Relaxed structures from a DFT study of an O vacancy near the interface of Hf0.5Zr0.5O2/SiO2 on Si(001)

They can include metastable forms and reference structures, such as a clean host or a free molecule. Learned potentials proposed many of the starting structures, and made any amorphous part.

A periodic cell (H8Hf34O259Si244Zr32, charge +2), relaxed in HSE06:
577
Lattice="10.8885 10.8885 0 -10.8885 10.8885 0 1.0861 -0.355 38.0228" pbc="T T T"
O -8.011 13.557 0.134
O -2.575 8.035 0.223
O 2.874 13.563 0.158
O -2.495 19.044 0.201
Si -1.456 9.215 0.294
Si -6.862 14.709 0.304
Si 4.061 14.671 0.326
Si -1.29 20.123 0.306
Si 1.623 1.666 0.415
Si 2 7.031 0.379
Si -6.818 9.272 0.435
Si 4.124 9.347 0.43
Si 1.624 12.558 0.451
Si 1.991 17.812 0.495
Si -3.59 17.88 0.489
Si -1.704 3.516 0.627
Si -3.688 6.908 0.583
Si 7.526 12.607 0.611
Si -3.38 12.658 0.588
Si -1.684 14.415 0.636
Si 0.245 8.121 1.561
Si -8.043 10.877 1.623
Si 2.854 10.89 1.647
Si 0.272 18.961 1.644
Si 3.022 5.432 1.718
Si 5.677 8.159 1.73
Si -2.424 10.865 1.729
Si 8.552 10.858 1.739
Si -5.212 13.642 1.669
Si 5.7 13.605 1.695
Si 0.128 2.718 1.845
Si -2.551 5.323 1.842
Si -5.266 8.14 1.789
Si -2.546 16.248 1.8
Si 3.071 16.259 1.801
Si 0.121 13.595 1.875
Si -1.083 6.755 3.017
Si -9.325 9.491 3.041
Si 1.537 9.496 3.016
Si 7.072 9.528 3.049
Si -6.605 12.221 2.979
Si 4.289 12.214 3.009
Si 1.569 4.122 3.071
Si 4.366 6.769 3.11
Si -3.862 9.533 3.069
Si 1.573 14.974 3.115
Si -1.094 17.623 3.055
Si -1.068 1.266 3.213
Si -3.944 4.054 3.192
Si -6.526 6.747 3.186
Si -1.101 12.131 3.202
Si -3.949 14.974 3.154
Si -7.954 8.149 4.428
Si -2.476 8.126 4.382
Si 2.935 8.152 4.385
Si -5.253 10.885 4.403
Si 5.664 10.869 4.395
Si -7.949 13.588 4.376
Si -2.528 13.566 4.437
Si 2.948 13.57 4.414
Si -2.473 19.013 4.399
Si -2.513 2.666 4.462
Si 0.232 5.451 4.455
Si -10.609 10.801 4.518
Si 0.264 10.797 4.511
Si -5.234 16.326 4.535
Si 0.234 16.323 4.478
Si -5.216 5.417 4.576
Si 4.264 4.047 5.798
Si -1.138 4.061 5.791
Si -3.81 6.8 5.828
Si 1.591 6.81 5.785
Si -6.585 9.512 5.788
Si -1.144 9.459 5.806
Si 4.305 9.505 5.766
Si -9.263 12.23 5.802
Si -3.895 12.225 5.785
Si 1.614 12.213 5.811
Si 7.003 12.211 5.796
Si -1.147 14.935 5.793
Si 4.267 14.926 5.829
Si -3.827 17.687 5.819
Si 1.581 17.694 5.809
Si -1.137 20.352 5.811
Si 0.232 2.698 7.146
Si 2.927 5.438 7.141
Si -2.514 10.857 7.119
Si 8.382 10.852 7.131
Si -5.24 13.591 7.143
Si -2.474 5.418 7.184
Si 0.224 8.123 7.169
Si -5.208 8.16 7.156
Si 5.673 8.158 7.152
Si -7.921 10.879 7.178
Si 2.97 10.865 7.171
Si 0.226 13.579 7.15
Si 5.658 13.579 7.156
Si -2.486 16.303 7.175
Si 2.928 16.325 7.156
Si 0.219 19.016 7.182
Si -1.157 1.335 8.486
Si -3.873 4.053 8.509
Si 1.577 4.088 8.5
Si -6.579 6.782 8.505
Si -1.125 6.78 8.55
Si 4.305 6.778 8.499
Si -9.305 9.503 8.51
Si -3.846 9.523 8.514
Si 1.584 9.495 8.505
Si 7.039 9.517 8.512
Si -6.56 12.245 8.534
Si -1.163 12.217 8.486
Si 4.327 12.234 8.534
Si -3.882 14.942 8.505
Si 1.571 14.973 8.504
Si -1.137 17.666 8.547
Si 2.967 2.76 9.849
Si 0.182 10.838 9.834
Si 11.072 10.845 9.84
Si 2.967 13.645 9.846
Si -5.224 5.42 9.871
Si 0.228 5.417 9.897
Si 5.659 5.42 9.87
Si -7.923 8.158 9.867
Si -2.505 8.154 9.888
Si 2.964 8.152 9.866
Si 8.379 8.152 9.889
Si -5.181 10.891 9.879
Si 5.709 10.886 9.88
Si -2.531 13.57 9.86
Si 8.365 13.571 9.865
Si 0.222 16.306 9.894
Si 1.574 1.357 11.083
Si 1.572 12.242 11.076
Si -1.189 4.064 11.205
Si -3.889 6.796 11.226
Si 1.598 6.798 11.229
Si 6.996 6.795 11.224
Si -6.523 9.516 11.204
Si 4.365 9.511 11.201
Si -1.197 14.952 11.198
Si 1.596 17.69 11.223
Si 4.327 4.084 11.281
Si -1.169 9.517 11.274
Si 9.718 9.518 11.272
Si -3.85 12.227 11.296
Si 7.04 12.226 11.295
Si 4.328 14.972 11.277
Si 0.187 2.635 12.441
Si -7.909 10.954 12.414
Si 2.981 10.954 12.404
Si 0.181 13.522 12.429
Si -2.537 5.447 12.579
Si 2.979 5.498 12.615
Si -5.197 8.165 12.635
Si 0.233 8.154 12.586
Si 5.692 8.163 12.635
Si -2.54 16.335 12.575
Si 2.978 16.389 12.608
Si 0.233 19.045 12.585
Si -2.545 10.832 12.704
Si 8.345 10.833 12.704
Si -5.199 13.601 12.666
Si 5.691 13.601 12.664
Si 1.542 4.028 13.713
Si 1.679 9.591 13.747
Si 1.535 14.917 13.696
Si -9.213 9.59 13.757
Si -1.149 6.803 13.936
Si -6.598 12.188 13.937
Si -1.095 12.201 13.931
Si 4.289 12.189 13.93
Si 9.796 12.198 13.935
Si -1.151 17.692 13.929
Si -3.868 15.004 14.027
Si 7.022 15 14.03
Si -6.631 6.915 14.051
Si 4.262 6.912 14.053
Si 7.012 9.466 14.149
Si -3.877 9.466 14.152
Si 2.634 2.508 15.072
Si 0.054 5.166 15.068
Si 2.628 13.399 15.057
Si 0.056 16.057 15.058
Si 0.573 0.179 15.171
Si -2.152 2.96 15.191
Si -7.6 8.77 15.233
Si 3.293 8.77 15.219
Si -5.779 10.389 15.238
Si 5.11 10.392 15.232
Si 0.574 11.069 15.157
Si -2.152 13.856 15.184
Si -5.025 5.766 15.309
Si 5.866 5.764 15.317
Si -2.641 7.838 15.465
Si 8.247 7.839 15.461
O 1.576 1.387 15.612
O 1.576 12.276 15.607
O -1.036 4.072 15.681
O -1.033 14.964 15.673
O -3.814 6.753 15.778
O 7.077 6.754 15.782
H 0.846 16.681 16.142
H 0.839 5.791 16.156
O 3.056 3.318 16.418
O 3.046 14.232 16.392
O -2.716 13.106 16.526
O 8.18 13.089 16.531
O 0.327 10.247 16.56
H -5.493 10.814 16.638
H 5.392 10.816 16.633
O 0.335 21.148 16.583
O 5.125 5.407 16.726
O 2.516 8.661 16.696
O 5.116 16.306 16.718
O 2.513 19.555 16.713
O -1.969 19.008 16.947
O -1.976 8.11 16.957
Si 1.301 9.367 17.525
Si 1.305 20.266 17.551
Si 2.585 14.294 17.934
O -4.409 14.463 17.941
O 6.482 14.469 17.908
Si 2.587 3.395 17.958
O -0.855 5.94 17.997
Si -3.02 13.643 18.014
Si 7.86 13.633 18.013
O -0.844 16.841 17.989
O 1.068 4.001 18.086
Si 5.307 4.666 18.134
O 1.072 14.904 18.084
Si 5.307 15.553 18.118
Si -1.087 7.531 18.189
O 0.355 8.255 18.221
Si -1.093 18.428 18.188
O 0.344 19.162 18.243
O -1.67 3.504 18.517
O 2.648 12.81 18.546
O -1.663 14.408 18.507
O 3.821 4.224 18.64
Si -0.387 4.519 18.63
O -8.235 12.813 18.601
O 3.825 15.105 18.627
Si -0.383 15.423 18.63
O -8.913 10.276 18.726
O 1.959 10.275 18.698
O -3.396 12.432 18.99
O 7.447 12.44 18.998
O -4.971 5.592 19.305
O 5.912 5.601 19.317
Si -8.84 11.67 19.543
Si 2.045 11.675 19.495
O -1.837 7.785 19.642
O -1.877 18.657 19.627
O 0.535 1.274 19.906
O 0.547 12.184 19.892
O -4.228 10.137 19.986
O 6.619 10.14 20.012
O -0.174 4.772 20.212
O -0.176 15.67 20.213
Si -3.355 11.488 20.275
Si 7.493 11.494 20.285
O -1.771 11.175 20.51
O 9.081 11.187 20.499
Si -4.548 5.237 20.82
O 2.917 11.528 20.846
Si -4.545 16.135 20.832
O -7.992 11.532 20.912
Si -0.527 1.066 21.072
O -3.092 4.63 21.142
Si -0.497 11.963 21.074
O -3.093 15.51 21.137
Si -1.68 8.042 21.232
Si -1.703 18.922 21.216
Hf -4.898 8.842 21.278
Hf 5.968 8.844 21.319
O -4.577 6.712 21.517
O 6.314 6.718 21.535
O -5.633 15.105 21.489
O 5.257 15.088 21.471
O -0.54 19.895 21.586
O 3.232 5.824 21.748
O -0.543 9.023 21.658
O -3.83 12.158 21.66
O 7.027 12.167 21.672
O 3.247 16.707 21.696
Zr -1.176 4.522 21.81
Zr -1.178 15.415 21.813
O -0.875 2.458 21.91
O -6.746 8.301 21.945
O -0.863 13.346 21.915
O 4.122 8.302 21.967
O -3.052 8.591 22.017
O 7.836 8.602 22.03
O -1.546 6.644 22.103
O -1.564 17.533 22.103
O 1.546 18.644 22.147
O 2.824 3.221 22.235
O 1.531 7.756 22.232
O 2.811 14.101 22.176
Si 3.861 15.306 22.216
Si 3.874 4.431 22.257
O 0.125 0.335 22.37
Si 2.998 7.251 22.447
O 0.195 11.247 22.362
Si 3.003 18.131 22.392
O -5.426 10.283 22.599
O 5.442 10.28 22.636
Hf 3.075 12.008 22.737
Hf -7.79 12.005 22.815
Zr 0.672 20.165 23.117
O 0.371 4.866 23.181
Zr 0.684 9.31 23.172
O 0.368 15.726 23.191
Zr -3.331 6.669 23.319
Zr 7.559 6.69 23.349
O -8.322 10.018 23.304
O 2.59 10.055 23.326
Hf -4.319 11.8 23.54
Hf 6.548 11.797 23.558
O 4.817 12.822 23.595
O -5.994 12.891 23.578
O 1.543 1.899 23.768
O 1.58 12.788 23.786
O 3.824 4.648 23.919
O -4.455 5.054 23.857
O 3.819 15.52 23.88
O -4.451 15.972 23.884
Hf -0.489 1.613 23.956
O -2.062 4.943 23.975
Hf -0.463 12.514 23.966
O -2.498 12.926 24.036
O 8.375 12.94 24.031
O -2.061 15.817 23.977
O 3.316 7.266 24.122
O -5.031 7.645 24.089
O 5.853 7.666 24.113
Zr -6.453 9.231 24.105
O 3.315 18.133 24.068
Hf 1.814 3.901 24.216
Zr 4.417 9.264 24.186
Hf 1.821 14.786 24.23
Zr -0.484 6.11 24.736
O 0.556 7.916 24.746
O 0.553 18.76 24.662
O -2.198 7.525 24.782
O -0.265 10.713 24.79
O 10.564 10.701 24.776
Zr -0.496 16.966 24.773
O -2.197 18.383 24.833
Hf 5.01 5.995 25.048
O -4.721 10.225 24.954
O 6.201 10.227 24.965
O -7.239 11.349 25.036
Zr 7.478 14.57 25.042
Hf 5.006 16.86 25.019
Zr -3.392 14.569 25.058
O 3.68 11.254 25.211
O 0.071 3.151 25.301
O 0.085 14.011 25.321
O 1.333 5.55 25.51
O 6.525 12.657 25.548
O 1.358 16.433 25.497
O -4.332 12.628 25.569
Zr -6.368 13.175 25.73
Zr 4.488 13.123 25.75
O 2.673 3.08 25.953
O -7.218 8.856 26.027
O 2.676 13.977 25.976
O -5.319 14.976 25.988
O 5.564 14.983 25.997
Hf 2.122 18.28 26.009
Hf 2.114 7.384 26.091
O 3.67 8.821 26.115
O 6.672 6.34 26.386
O -4.213 6.352 26.361
O -2.306 9.863 26.532
O -1.169 6.08 26.631
O 3.718 6.095 26.588
O 8.583 9.806 26.592
O 3.736 17.006 26.554
O -1.115 16.951 26.665
Hf 8.284 7.63 26.834
Hf -2.63 7.691 26.764
Hf -0.378 10.5 26.838
Hf 10.485 10.514 26.81
Zr -7.932 10.579 26.83
Zr 6.777 10.665 26.832
Zr -4.102 10.755 26.789
O 1.201 20.075 26.844
O 1.379 0.877 26.87
O 1.437 11.723 26.94
O -2.917 3.836 26.96
O 1.252 9.183 26.976
Zr 2.993 10.518 27.02
O -2.925 14.694 26.964
O -0.995 1.552 27.094
O -0.972 12.413 27.143
Hf 0.887 2.803 27.172
Hf 0.906 13.663 27.221
O -6.215 11.83 27.35
O 4.679 11.877 27.435
O 6.498 8.831 27.627
O -4.304 8.876 27.673
Zr -4.434 4.991 27.91
Zr -4.404 15.89 27.936
O -0.968 8.028 28.048
O 1.834 6.926 28.147
O 1.875 17.858 28.061
O -0.95 18.857 28.118
O 7.238 12.101 28.213
O -0.557 3.998 28.323
O -3.672 12.112 28.259
O -0.525 14.873 28.276
O 2.196 3.82 28.401
Hf 8.817 13.472 28.385
O 2.202 14.746 28.419
Hf -2.035 13.465 28.458
O -6.007 14.634 28.501
O 4.874 14.631 28.513
Zr 3.294 16.448 28.545
Zr 3.32 5.538 28.57
O -2.947 6.328 28.639
O -2.88 17.111 28.604
Hf -1.011 5.971 28.719
O -5.709 6.449 28.846
O -8.302 9.967 28.788
Hf -0.943 16.815 28.833
O 5.178 6.445 28.923
O -0.299 10.4 28.936
O 10.562 10.379 28.927
O 2.684 9.775 29.048
Zr 0.8 19.462 28.992
Zr 0.756 8.577 29.09
Zr 5.569 12.868 29.221
Zr -5.304 12.925 29.264
Hf -5.172 8.337 29.389
O 0.851 1.907 29.498
Hf 5.801 8.35 29.483
O 0.923 12.813 29.453
O -3.614 14.435 29.483
O 7.26 14.404 29.47
O -5.55 10.407 29.738
O 5.414 10.472 29.664
O -7.185 12.495 29.898
O 3.763 12.45 30.014
O -0.01 6.967 30.196
O 0.232 17.882 30.178
Hf 2.295 3.036 30.285
O 9.152 12.747 30.326
O -1.643 12.834 30.338
Hf 2.359 13.903 30.287
O 7.454 8.249 30.407
O -6.963 8.363 30.391
Hf -7.423 10.501 30.406
O 2.854 5.135 30.461
O 2.951 16.076 30.472
Hf 3.671 10.394 30.616
Zr -0.04 11.434 30.67
Zr 10.911 11.355 30.659
O -1.326 15.629 30.856
O 0.988 20.314 30.926
O 4.438 8.489 30.988
O 0.674 9.353 31.019
O -1.624 4.668 31.051
O -4.487 7.973 31.206
O -5.109 13.546 31.315
O 5.883 13.52 31.369
Zr 7.992 13.914 31.418
Zr -2.989 14.229 31.494
O 2.032 0.856 31.678
O 0.913 3.781 31.675
O 1.931 11.758 31.687
O 1.083 14.649 31.726
Si 7.818 8.473 31.96
Si -0.457 4.512 32.142
Si -0.285 15.445 32.066
O 3.404 3.432 32.18
Hf -0.021 7.885 32.231
O 3.518 14.322 32.159
O -3.776 15.9 32.212
Hf 0.375 18.813 32.222
O -1.587 18.864 32.221
O 2.283 7.227 32.328
O -2.068 7.831 32.347
Hf -6.604 8.017 32.291
O 7.569 10.024 32.3
O -1.096 11.036 32.346
Si -3.522 8.457 32.45
O -3.535 10.055 32.377
O 9.95 11.1 32.404
O 2.487 18.17 32.44
Zr 2.324 5.219 32.536
O -7.427 9.863 32.585
Si 4.83 13.529 32.624
Si -6.101 13.609 32.615
Zr 2.536 16.123 32.566
O 3.225 9.865 32.733
O -3.134 12.679 32.693
O 0.403 16.757 32.725
O 0.172 5.854 32.758
O 6.687 7.69 32.834
O 7.808 12.568 32.797
O 4.258 12.033 32.919
O 4.84 16.982 32.914
Si -2.555 11.215 32.999
Si -8.005 11.355 33.038
O -6.565 12.096 32.99
Hf 3.952 7.939 33.051
Si 8.472 11.126 33.06
Si 2.749 11.376 33.058
O -1.125 3.514 33.248
O 4.891 6.122 33.209
Si 6.538 6.092 33.248
O -1.052 14.504 33.172
O -4.679 8.046 33.639
O -5.491 14.305 33.949
O 0.086 8.688 34.015
O 5.449 14.201 33.97
O 0.459 19.725 33.976
Si -5.207 6.554 34.262
O -8.845 11.587 34.368
O 1.966 11.6 34.41
O 2.403 5.268 34.472
O 2.666 16.041 34.523
O -2.69 10.985 34.608
O -3.375 16.882 34.554
O -3.83 5.837 34.705
O 8.288 10.877 34.66
Si -0.816 14.271 34.825
Si -0.896 3.356 34.901
O 3.273 7.708 34.9
O 0.646 2.801 35.169
O 0.697 13.699 35.156
O -2.039 13.368 35.311
O 4.471 17.745 35.309
O 3.488 2.542 35.412
O -1.355 4.83 35.402
O -1.736 7.397 35.38
O 3.531 13.34 35.427
O 8.835 13.281 35.418
O -1.072 15.727 35.434
O -1.083 18.218 35.391
Si 0.316 19.076 35.443
Si 2.001 1.874 35.52
Si 2.369 6.504 35.528
Si -0.25 8.102 35.479
Si 5.146 13.621 35.49
Si -5.783 13.734 35.467
O 6.231 12.398 35.596
O -4.671 12.534 35.584
Si 2.006 12.756 35.558
Si -2.108 16.976 35.577
Si 2.915 17.17 35.64
O 1.739 18.272 35.583
Si -2.471 5.99 35.665
Si 7.829 12.036 35.7
Si -3.077 12.161 35.651
O 0.833 6.95 35.778
O -0.158 9.181 36.705
O 5.466 14.628 36.729
O -5.472 14.717 36.726
O 0.23 20.049 36.756
O 1.921 1.174 36.972
O 2.813 5.935 36.974
O 1.912 12.072 37.014
O -2.84 16.952 37.017
O -2.739 11.694 37.143
O 2.829 16.583 37.137
O -3.069 5.92 37.157
H -5.102 9.445 37.217
H 5.831 9.575 37.233
O 8.135 11.58 37.2
H -0.16 3.597 37.311
H -0.109 14.446 37.321
O -6.83 7.777 38.006
O 4.127 7.859 37.977
